Relaxed structures from a DFT study of P substituting for Al at the Σ7 (321)[-111] symmetric tilt grain boundary in CsCl-type RuAl

They can include metastable forms and reference structures, such as a clean host or a free molecule. Learned potentials proposed many of the starting structures, and made any amorphous part.

A periodic cell (Al89PRu90), relaxed in r2SCAN with the first 24 atoms held:
180
Lattice="8.6113 -6.4441 0 6.889 6.4441 0 0 0 24.3946" pbc="T T T"
Ru 3.424 -1.049 1.202
Ru 8.591 -1.049 1.202
Ru 13.757 -1.049 1.202
Al 6.037 -1.088 1.291
Al 11.203 -1.088 1.291
Al 7.759 5.356 1.291
Al 5.936 -0.895 22.916
Al 11.103 -0.895 22.916
Al 7.659 5.549 22.916
Ru 3.324 -0.909 22.984
Ru 8.491 -0.909 22.984
Ru 13.658 -0.909 22.984
Al 4.276 -3.051 24.081
Al 9.443 -3.051 24.081
Al 5.999 3.393 24.081
Ru 6.864 -3.088 24.207
Ru 12.03 -3.088 24.207
Ru 8.586 3.356 24.207
Al 7.646 -5.486 24.324
Al 4.201 0.958 24.324
Al 9.368 0.958 24.324
Ru 1.652 1.001 24.379
Ru 6.818 1.001 24.379
Ru 11.985 1.001 24.379
Ru 8.754 -5.124 2.078
Ru 5.31 1.319 2.076
Ru 10.477 1.32 2.077
Al 2.759 1.316 2.184
Al 7.926 1.314 2.184
Al 13.094 1.317 2.185
Ru 5.091 -2.874 2.714
Ru 10.257 -2.873 2.714
Ru 6.812 3.571 2.712
Al 7.681 -2.84 2.773
Al 4.235 3.603 2.769
Al 9.401 3.602 2.767
Ru 1.731 -0.535 3.623
Al 4.326 -0.536 3.635
Ru 6.898 -0.535 3.626
Al 9.493 -0.536 3.639
Ru 12.064 -0.535 3.623
Al 14.659 -0.537 3.637
Ru 6.95 -4.651 4.468
Al 9.54 -4.66 4.493
Ru 3.504 1.792 4.464
Al 6.095 1.782 4.491
Ru 8.67 1.792 4.465
Al 11.26 1.778 4.493
Ru 3.442 -2.37 5.183
Al 6.01 -2.377 5.17
Ru 8.611 -2.367 5.194
Al 11.176 -2.378 5.167
Ru 5.165 4.075 5.186
Al 7.731 4.066 5.167
Al 2.605 -0.062 6.015
Ru 5.189 -0.064 6.016
Al 7.772 -0.064 6.021
Ru 10.354 -0.07 6.024
Al 12.936 -0.066 6.013
Ru 6.913 6.382 6.016
Al 7.818 -4.187 6.867
Ru 10.383 -4.196 6.864
Al 4.367 2.249 6.864
Ru 6.935 2.244 6.858
Al 9.531 2.245 6.863
Ru 12.103 2.246 6.857
Al 4.304 -1.898 7.565
Ru 6.896 -1.916 7.585
Al 9.477 -1.903 7.605
Ru 12.054 -1.916 7.579
Al 6.029 4.546 7.567
Ru 8.619 4.531 7.573
Al 0.875 0.391 8.407
Ru 3.468 0.408 8.404
Al 6.044 0.382 8.402
Ru 8.641 0.398 8.415
Al 11.204 0.378 8.405
Ru 13.804 0.419 8.393
Al 7.863 2.735 9.25
Al 6.138 -3.714 9.265
Ru 8.712 -3.71 9.311
Al 11.298 -3.692 9.268
Ru 5.265 2.725 9.291
Ru 10.436 2.728 9.278
Al 12.902 -1.451 9.847
Al 2.512 -1.456 9.9
Al 7.688 -1.454 9.901
Ru 5.112 -1.477 9.983
Ru 6.856 4.965 9.982
Ru 10.349 -1.446 10.137
Al 7.791 -5.523 10.714
Al 4.358 0.937 10.721
Al 9.49 0.975 10.718
Ru 12.096 0.898 10.792
Ru 1.813 0.96 10.803
Ru 6.953 0.97 10.799
Ru 6.855 -3.361 12.048
Al 9.403 -3.414 11.995
Al 11.184 3.043 11.972
Al 6.002 3.106 12.015
Ru 8.603 3.122 12.05
Ru 11.966 -3.244 12.087
Ru 13.759 -0.957 12.142
Al 6.116 -0.94 12.122
P 11.428 -0.923 12.116
Al 7.818 5.524 12.126
Ru 3.502 -0.968 12.162
Ru 8.647 -0.96 12.152
Ru 1.762 1.039 13.412
Ru 6.909 1.046 13.405
Ru 12.054 0.987 13.403
Al 7.747 -5.415 13.495
Al 4.308 1.07 13.49
Al 9.448 1.093 13.498
Ru 10.301 -1.331 14.095
Ru 5.039 -1.346 14.264
Ru 6.792 5.084 14.27
Al 2.43 -1.335 14.371
Al 7.615 -1.332 14.363
Al 12.834 -1.325 14.406
Al 6.099 -3.611 14.947
Ru 8.679 -3.587 14.882
Ru 5.237 2.855 14.915
Ru 10.41 2.858 14.923
Al 11.26 -3.594 14.957
Al 7.823 2.833 14.97
Al 0.834 0.524 15.824
Ru 3.432 0.532 15.819
Al 6.006 0.521 15.825
Ru 8.605 0.522 15.805
Al 11.166 0.512 15.814
Ru 13.765 0.545 15.827
Ru 6.838 -1.792 16.644
Al 9.423 -1.782 16.624
Ru 11.999 -1.79 16.65
Al 4.247 -1.776 16.679
Al 5.971 4.671 16.677
Ru 8.561 4.653 16.662
Al 7.769 -4.057 17.355
Ru 10.33 -4.068 17.366
Al 4.317 2.381 17.361
Ru 6.884 2.373 17.374
Al 9.485 2.374 17.36
Ru 12.051 2.372 17.371
Ru 8.584 -6.367 18.21
Al 2.556 0.076 18.208
Ru 5.139 0.074 18.209
Al 7.724 0.073 18.2
Ru 10.303 0.066 18.198
Al 12.887 0.072 18.209
Ru 3.391 -2.232 19.047
Al 5.963 -2.236 19.042
Ru 8.561 -2.228 19.03
Al 11.129 -2.236 19.045
Ru 5.114 4.213 19.044
Al 7.682 4.209 19.05
Ru 6.877 -4.511 19.765
Al 9.466 -4.519 19.758
Ru 3.432 1.932 19.77
Al 6.021 1.921 19.761
Ru 8.599 1.931 19.769
Al 11.187 1.917 19.756
Ru 1.68 -0.382 20.593
Al 4.272 -0.366 20.595
Ru 6.847 -0.383 20.589
Al 9.438 -0.367 20.59
Ru 12.013 -0.382 20.592
Al 14.605 -0.366 20.594
Al 7.631 -2.704 21.44
Al 4.184 3.738 21.447
Al 9.35 3.737 21.449
Ru 5.059 -2.695 21.467
Ru 10.225 -2.693 21.468
Ru 6.78 3.749 21.47
Al 2.627 1.489 22.095
Al 7.795 1.487 22.094
Al 12.962 1.489 22.093
Ru 8.637 -4.944 22.174
Ru 5.193 1.499 22.176
Ru 10.36 1.499 22.175

A periodic cell (Al89PRu90), relaxed in r2SCAN with the first 24 atoms held:
180
Lattice="8.6113 -6.4441 0 6.889 6.4441 0 0 0 24.3946" pbc="T T T"
Ru 3.424 -1.049 1.202
Ru 8.591 -1.049 1.202
Ru 13.757 -1.049 1.202
Al 6.037 -1.088 1.291
Al 11.203 -1.088 1.291
Al 7.759 5.356 1.291
Al 5.936 -0.895 22.916
Al 11.103 -0.895 22.916
Al 7.659 5.549 22.916
Ru 3.324 -0.909 22.984
Ru 8.491 -0.909 22.984
Ru 13.658 -0.909 22.984
Al 4.276 -3.051 24.081
Al 9.443 -3.051 24.081
Al 5.999 3.393 24.081
Ru 6.864 -3.088 24.207
Ru 12.03 -3.088 24.207
Ru 8.586 3.356 24.207
Al 7.646 -5.486 24.324
Al 4.201 0.958 24.324
Al 9.368 0.958 24.324
Ru 1.652 1.001 24.379
Ru 6.818 1.001 24.379
Ru 11.985 1.001 24.379
Ru 8.75 -5.151 2.081
Ru 5.305 1.293 2.081
Ru 10.472 1.292 2.082
Al 2.754 1.288 2.188
Al 7.921 1.286 2.19
Al 13.087 1.286 2.191
Ru 5.096 -2.9 2.702
Ru 10.263 -2.899 2.703
Ru 6.819 3.544 2.701
Al 7.683 -2.867 2.756
Al 4.239 3.578 2.757
Al 9.405 3.577 2.756
Ru 1.731 -0.572 3.624
Al 4.326 -0.575 3.635
Ru 6.898 -0.572 3.626
Al 9.492 -0.575 3.638
Ru 12.064 -0.573 3.628
Al 14.658 -0.575 3.634
Ru 6.953 -4.692 4.466
Al 9.543 -4.704 4.487
Al 6.098 1.74 4.487
Al 11.265 1.739 4.489
Ru 3.507 1.752 4.463
Ru 8.675 1.751 4.465
Ru 3.443 -2.418 5.179
Al 6.01 -2.423 5.164
Ru 8.609 -2.419 5.181
Al 11.177 -2.424 5.17
Ru 5.165 4.028 5.182
Al 7.731 4.02 5.161
Al 2.605 -0.118 6.009
Ru 5.19 -0.117 6.014
Al 7.771 -0.121 6.013
Ru 10.357 -0.118 6.02
Al 12.938 -0.118 6.014
Ru 6.91 6.326 6.013
Al 7.813 -4.257 6.867
Ru 10.382 -4.261 6.856
Al 4.365 2.191 6.857
Ru 6.939 2.186 6.852
Al 9.538 2.191 6.863
Ru 12.107 2.189 6.856
Al 4.305 -1.965 7.567
Ru 6.893 -1.983 7.584
Al 9.468 -1.977 7.565
Ru 12.066 -1.975 7.586
Al 6.03 4.48 7.574
Ru 8.618 4.465 7.571
Al 0.871 0.309 8.393
Ru 3.469 0.332 8.394
Al 6.047 0.315 8.393
Ru 8.643 0.332 8.393
Al 11.221 0.327 8.407
Ru 13.802 0.331 8.4
Al 7.868 2.66 9.249
Al 6.137 -3.793 9.271
Ru 8.702 -3.815 9.297
Al 11.308 -3.789 9.253
Ru 5.261 2.643 9.27
Ru 10.434 2.656 9.286
Ru 10.303 -1.553 9.947
Al 2.52 -1.53 9.905
Al 7.703 -1.539 9.912
Al 12.887 -1.533 9.947
Ru 5.128 -1.544 9.98
Ru 6.859 4.885 9.991
Al 7.787 -5.657 10.734
Al 4.364 0.84 10.708
Al 9.541 0.844 10.714
Ru 1.795 0.858 10.778
Ru 6.988 0.863 10.765
Ru 12.148 0.851 10.803
Al 6.048 3.023 11.837
Al 9.481 -3.409 11.903
Ru 3.431 3.024 11.936
Al 11.217 2.987 11.94
Ru 6.895 -3.397 12.012
Ru 8.628 3.067 11.994
Al 6.091 -0.977 12.135
Al 11.194 -0.997 12.103
Ru 3.468 -1.05 12.186
Ru 8.622 -1.024 12.197
Al 7.761 5.456 12.153
Ru 13.705 -1.108 12.345
Ru 1.773 1.026 13.377
Ru 6.915 1.061 13.386
Al 7.812 -5.35 13.453
Ru 12.112 0.976 13.452
Al 4.331 1.081 13.47
Al 9.49 1.05 13.479
Ru 5.039 -1.278 14.291
Ru 10.354 -1.278 14.321
Al 2.423 -1.268 14.405
Al 7.608 -1.259 14.397
Ru 6.802 5.207 14.358
P 12.74 -1.166 14.468
Ru 5.142 3.083 14.75
Al 6.082 -3.581 14.945
Ru 8.658 -3.514 14.87
Al 7.786 2.878 14.943
Ru 10.386 2.912 14.872
Al 11.209 -3.613 14.96
Ru 13.758 0.528 15.785
Al 0.862 0.618 15.844
Ru 3.458 0.594 15.816
Al 6.008 0.615 15.801
Ru 8.596 0.59 15.817
Al 11.14 0.636 15.869
Ru 12.045 -1.732 16.589
Al 4.242 -1.745 16.682
Ru 6.825 -1.743 16.651
Al 9.417 -1.734 16.669
Al 6.009 4.695 16.735
Ru 8.566 4.7 16.669
Al 7.77 -4.01 17.347
Al 4.32 2.443 17.345
Ru 10.339 -4.01 17.382
Ru 6.88 2.414 17.364
Al 9.488 2.426 17.358
Ru 12.065 2.417 17.379
Ru 8.579 -6.317 18.21
Al 2.556 0.118 18.208
Ru 5.138 0.121 18.196
Al 7.721 0.107 18.206
Ru 10.305 0.107 18.213
Al 12.887 0.105 18.206
Ru 3.392 -2.198 19.049
Al 5.961 -2.193 19.05
Ru 8.558 -2.197 19.041
Al 11.133 -2.193 19.043
Ru 5.108 4.244 19.052
Al 7.682 4.245 19.052
Ru 6.872 -4.482 19.765
Al 9.464 -4.492 19.766
Al 6.018 1.947 19.76
Al 11.182 1.948 19.762
Ru 3.431 1.964 19.768
Ru 8.592 1.96 19.767
Ru 1.681 -0.359 20.595
Ru 6.846 -0.358 20.596
Ru 12.014 -0.358 20.597
Al 4.273 -0.337 20.59
Al 9.437 -0.34 20.596
Al 14.606 -0.338 20.595
Al 7.625 -2.692 21.442
Al 9.346 3.751 21.444
Ru 5.054 -2.678 21.467
Ru 10.221 -2.677 21.465
Al 4.179 3.751 21.45
Ru 6.777 3.765 21.469
Al 2.629 1.503 22.095
Al 7.797 1.504 22.096
Al 12.963 1.505 22.097
Ru 8.638 -4.931 22.179
Ru 5.193 1.512 22.179
Ru 10.359 1.513 22.178

A periodic cell (Al89PRu90), relaxed in r2SCAN with the first 24 atoms held:
180
Lattice="8.6113 -6.4441 0 6.889 6.4441 0 0 0 24.3946" pbc="T T T"
Ru 3.424 -1.049 1.202
Ru 8.591 -1.049 1.202
Ru 13.757 -1.049 1.202
Al 6.037 -1.088 1.291
Al 11.203 -1.088 1.291
Al 7.759 5.356 1.291
Al 5.936 -0.895 22.916
Al 11.103 -0.895 22.916
Al 7.659 5.549 22.916
Ru 3.324 -0.909 22.984
Ru 8.491 -0.909 22.984
Ru 13.658 -0.909 22.984
Al 4.276 -3.051 24.081
Al 9.443 -3.051 24.081
Al 5.999 3.393 24.081
Ru 6.864 -3.088 24.207
Ru 12.03 -3.088 24.207
Ru 8.586 3.356 24.207
Al 7.646 -5.486 24.324
Al 4.201 0.958 24.324
Al 9.368 0.958 24.324
Ru 1.652 1.001 24.379
Ru 6.818 1.001 24.379
Ru 11.985 1.001 24.379
Ru 8.759 -5.102 2.069
Ru 5.315 1.341 2.07
Ru 10.478 1.343 2.071
Al 2.765 1.337 2.183
Al 7.931 1.339 2.18
Al 13.098 1.342 2.179
Ru 5.085 -2.85 2.719
Ru 10.254 -2.851 2.719
Ru 6.808 3.592 2.719
Al 7.678 -2.821 2.777
Al 4.231 3.621 2.768
Al 9.398 3.623 2.776
Ru 1.733 -0.506 3.621
Al 4.329 -0.502 3.641
Ru 6.898 -0.505 3.62
Al 9.493 -0.503 3.632
Ru 12.067 -0.504 3.616
Al 14.662 -0.503 3.634
Ru 6.946 -4.617 4.466
Al 9.54 -4.627 4.483
Ru 3.507 1.827 4.468
Al 6.095 1.811 4.493
Ru 8.665 1.825 4.467
Al 11.257 1.813 4.489
Ru 3.445 -2.332 5.184
Al 6.012 -2.332 5.168
Ru 8.612 -2.33 5.187
Al 11.182 -2.332 5.165
Ru 5.163 4.108 5.177
Al 7.734 4.107 5.169
Ru 0.022 -0.007 6.015
Al 2.608 -0.018 6.019
Ru 5.191 -0.013 6.031
Al 7.773 -0.026 6.019
Ru 10.358 -0.028 6.01
Al 12.939 -0.028 6.014
Ru 10.394 -4.138 6.842
Al 7.821 -4.137 6.87
Al 4.375 2.312 6.891
Ru 6.934 2.286 6.867
Al 9.534 2.296 6.867
Ru 12.117 2.291 6.85
Al 6.071 4.577 7.502
Al 4.304 -1.862 7.561
Ru 6.889 -1.862 7.584
Ru 12.1 -1.854 7.627
Al 9.48 -1.849 7.572
Ru 8.627 4.581 7.573
Ru 13.799 0.409 8.435
Al 0.901 0.477 8.388
Ru 3.495 0.463 8.417
Al 6.045 0.476 8.432
Ru 8.631 0.459 8.415
Al 11.176 0.492 8.355
Al 11.261 -3.715 9.239
Al 6.13 -3.671 9.265
Ru 8.701 -3.639 9.303
Al 7.835 2.789 9.268
Ru 10.424 2.785 9.309
Ru 5.186 2.96 9.43
P 12.819 -1.283 9.755
Al 2.485 -1.402 9.881
Al 7.679 -1.391 9.883
Ru 10.433 -1.425 9.945
Ru 6.84 5.084 9.913
Ru 5.098 -1.414 9.968
Ru 12.147 0.927 10.745
Al 4.378 1.004 10.749
Al 9.534 0.962 10.726
Al 7.855 -5.412 10.753
Ru 1.82 0.978 10.83
Ru 6.952 1.024 10.822
Ru 13.678 -1.045 11.925
Al 9.475 -3.334 12.048
Al 11.207 3.045 12.029
Ru 6.884 -3.364 12.083
Ru 3.461 -0.974 12.121
Al 6.078 -0.936 12.115
Ru 8.603 -0.944 12.106
Ru 8.608 3.119 12.111
Al 7.748 5.51 12.104
Al 11.161 -0.928 12.158
Ru 3.408 3.077 12.226
Al 6.04 3.073 12.277
Ru 1.734 0.994 13.433
Ru 12.101 0.983 13.396
Al 7.738 -5.542 13.479
Al 4.316 0.981 13.518
Ru 6.938 0.972 13.45
Al 9.498 0.992 13.5
Ru 6.792 4.994 14.244
Al 2.438 -1.392 14.342
Ru 5.056 -1.413 14.266
Al 7.629 -1.408 14.337
Ru 10.236 -1.423 14.306
Al 12.822 -1.4 14.29
Al 6.111 -3.67 14.949
Ru 8.682 -3.674 14.888
Ru 5.233 2.781 14.94
Ru 10.413 2.804 14.911
Al 11.281 -3.66 14.968
Al 7.837 2.777 14.975
Al 0.822 0.447 15.829
Ru 3.42 0.471 15.825
Al 6.001 0.459 15.836
Ru 8.604 0.469 15.825
Al 11.18 0.474 15.815
Ru 13.757 0.47 15.814
Ru 6.839 -1.841 16.642
Ru 12.016 -1.83 16.635
Al 4.249 -1.824 16.675
Al 9.414 -1.839 16.677
Al 5.977 4.622 16.662
Ru 8.564 4.605 16.654
Al 7.762 -4.112 17.352
Ru 10.326 -4.121 17.368
Al 4.311 2.337 17.369
Ru 6.885 2.329 17.377
Al 9.488 2.336 17.358
Ru 12.054 2.331 17.37
Ru 8.579 -6.409 18.211
Al 2.554 0.034 18.212
Ru 5.137 0.036 18.211
Al 7.722 0.031 18.208
Ru 10.307 0.035 18.204
Al 12.889 0.036 18.205
Ru 3.391 -2.265 19.048
Al 5.962 -2.266 19.044
Ru 8.558 -2.267 19.044
Al 11.13 -2.27 19.034
Ru 5.114 4.182 19.042
Al 7.684 4.178 19.048
Al 9.467 -4.551 19.761
Ru 6.879 -4.538 19.766
Ru 3.432 1.905 19.77
Al 6.021 1.894 19.762
Ru 8.601 1.904 19.768
Al 11.19 1.893 19.759
Ru 1.679 -0.406 20.593
Al 4.271 -0.389 20.595
Ru 6.846 -0.405 20.591
Al 9.437 -0.39 20.591
Ru 12.012 -0.408 20.587
Al 14.603 -0.389 20.596
Al 4.186 3.724 21.45
Ru 5.061 -2.711 21.473
Al 7.629 -2.721 21.453
Ru 10.228 -2.708 21.47
Ru 6.783 3.734 21.473
Al 9.352 3.723 21.453
Al 2.625 1.475 22.093
Al 7.793 1.473 22.091
Al 12.959 1.471 22.089
Ru 8.636 -4.957 22.174
Ru 5.191 1.487 22.174
Ru 10.359 1.486 22.173

A periodic cell (Al89PRu90), relaxed in r2SCAN with the first 24 atoms held:
180
Lattice="8.6113 -6.4441 0 6.889 6.4441 0 0 0 24.3946" pbc="T T T"
Ru 3.424 -1.049 1.202
Ru 8.591 -1.049 1.202
Ru 13.757 -1.049 1.202
Al 6.037 -1.088 1.291
Al 11.203 -1.088 1.291
Al 7.759 5.356 1.291
Al 5.936 -0.895 22.916
Al 11.103 -0.895 22.916
Al 7.659 5.549 22.916
Ru 3.324 -0.909 22.984
Ru 8.491 -0.909 22.984
Ru 13.658 -0.909 22.984
Al 4.276 -3.051 24.081
Al 9.443 -3.051 24.081
Al 5.999 3.393 24.081
Ru 6.864 -3.088 24.207
Ru 12.03 -3.088 24.207
Ru 8.586 3.356 24.207
Al 7.646 -5.486 24.324
Al 4.201 0.958 24.324
Al 9.368 0.958 24.324
Ru 1.652 1.001 24.379
Ru 6.818 1.001 24.379
Ru 11.985 1.001 24.379
Ru 8.758 -5.128 2.074
Ru 5.315 1.316 2.076
Ru 10.481 1.317 2.075
Al 2.764 1.311 2.184
Al 7.931 1.313 2.185
Al 13.098 1.313 2.184
Ru 5.098 -2.876 2.711
Ru 10.266 -2.877 2.71
Ru 6.821 3.567 2.713
Al 7.688 -2.845 2.764
Al 4.243 3.599 2.764
Al 9.409 3.6 2.765
Ru 1.741 -0.541 3.625
Al 4.336 -0.54 3.636
Ru 6.907 -0.54 3.623
Al 9.502 -0.54 3.634
Ru 12.074 -0.539 3.621
Al 14.67 -0.541 3.634
Ru 6.961 -4.656 4.461
Al 9.551 -4.669 4.484
Ru 3.517 1.787 4.462
Al 6.108 1.776 4.49
Ru 8.685 1.789 4.465
Al 11.275 1.777 4.489
Ru 3.456 -2.375 5.183
Al 6.021 -2.383 5.164
Ru 8.623 -2.374 5.18
Al 11.19 -2.382 5.163
Ru 5.18 4.07 5.18
Al 7.748 4.062 5.174
Al 2.624 -0.072 6.02
Ru 5.208 -0.07 6.019
Al 7.79 -0.069 6.015
Ru 10.374 -0.068 6.014
Al 12.957 -0.068 6.01
Ru 6.93 6.375 6.013
Ru 10.398 -4.206 6.845
Al 7.829 -4.2 6.859
Al 4.383 2.24 6.856
Ru 6.957 2.238 6.858
Al 9.552 2.244 6.867
Ru 12.12 2.238 6.857
Al 4.322 -1.911 7.565
Ru 6.91 -1.921 7.574
Al 9.491 -1.908 7.56
Ru 12.083 -1.916 7.572
Al 6.051 4.538 7.563
Ru 8.643 4.524 7.593
Al 0.906 0.381 8.392
Ru 3.499 0.394 8.412
Al 6.075 0.383 8.411
Ru 8.664 0.394 8.404
Al 11.232 0.376 8.406
Ru 13.826 0.4 8.398
Al 11.34 -3.718 9.224
Al 6.167 -3.721 9.255
Ru 8.742 -3.725 9.28
Ru 5.286 2.725 9.269
Al 7.886 2.724 9.263
Ru 10.46 2.72 9.296
Al 2.546 -1.458 9.943
Al 7.706 -1.471 9.892
Al 12.875 -1.457 9.891
Ru 5.137 -1.483 9.979
Ru 10.309 -1.502 9.985
Ru 6.875 4.976 9.974
Al 7.835 -5.521 10.714
Al 4.433 0.942 10.725
Al 9.573 0.921 10.725
Ru 7.021 0.927 10.805
Ru 1.834 0.981 10.774
Ru 12.163 0.952 10.807
Al 6.102 3.12 11.819
Ru 6.912 -3.366 12.039
Al 9.513 -3.378 12.022
Al 11.215 3.139 11.985
Al 6.145 -0.995 12.107
Al 11.294 -0.971 12.126
Ru 3.509 3.021 12.139
Ru 8.643 3.15 12.073
Al 7.842 5.555 12.117
Ru 8.67 -0.969 12.167
Ru 13.823 -0.971 12.16
Ru 3.533 -0.842 12.208
Ru 1.815 1.046 13.436
Ru 6.769 1.032 13.404
Ru 12.061 1.045 13.399
Al 7.75 -5.388 13.489
Al 9.413 1.078 13.479
P 4.213 1.071 13.565
Al 2.389 -1.408 14.342
Ru 5.034 -1.269 14.289
Ru 10.196 -1.314 14.273
Ru 6.753 5.09 14.252
Al 7.58 -1.314 14.37
Al 12.752 -1.331 14.373
Ru 5.151 2.787 14.83
Al 6.072 -3.59 14.946
Ru 8.648 -3.578 14.897
Ru 10.392 2.853 14.899
Al 11.188 -3.559 15.024
Al 7.766 2.824 14.953
Al 0.829 0.527 15.814
Ru 3.446 0.54 15.752
Ru 8.584 0.541 15.809
Al 11.163 0.531 15.832
Ru 13.753 0.535 15.812
Al 6.026 0.52 15.898
Ru 8.546 4.66 16.646
Al 4.228 -1.78 16.673
Ru 6.823 -1.798 16.657
Al 9.399 -1.781 16.676
Ru 11.996 -1.784 16.66
Al 5.952 4.663 16.655
Al 4.302 2.375 17.348
Al 7.752 -4.068 17.356
Ru 10.315 -4.081 17.384
Ru 6.869 2.388 17.373
Al 9.471 2.386 17.356
Ru 12.04 2.378 17.374
Ru 8.571 -6.371 18.2
Al 2.541 0.07 18.204
Ru 5.113 0.075 18.217
Al 7.707 0.078 18.207
Ru 10.289 0.077 18.207
Al 12.879 0.079 18.208
Ru 3.38 -2.23 19.045
Ru 8.545 -2.231 19.045
Al 11.115 -2.232 19.049
Ru 5.101 4.212 19.036
Al 7.673 4.215 19.048
Al 5.948 -2.232 19.05
Ru 6.866 -4.509 19.77
Al 9.452 -4.525 19.766
Ru 3.421 1.934 19.767
Al 6.01 1.924 19.761
Ru 8.586 1.936 19.768
Al 11.176 1.922 19.76
Ru 1.671 -0.381 20.593
Al 4.261 -0.365 20.6
Ru 6.838 -0.382 20.593
Al 9.429 -0.363 20.592
Ru 12.004 -0.38 20.592
Al 14.596 -0.366 20.588
Al 7.622 -2.705 21.45
Al 4.178 3.74 21.445
Al 9.344 3.738 21.448
Ru 5.052 -2.694 21.47
Ru 10.218 -2.692 21.47
Ru 6.774 3.752 21.469
Al 2.624 1.49 22.094
Al 7.79 1.489 22.094
Al 12.956 1.488 22.095
Ru 8.632 -4.946 22.176
Ru 5.188 1.502 22.177
Ru 10.354 1.5 22.175
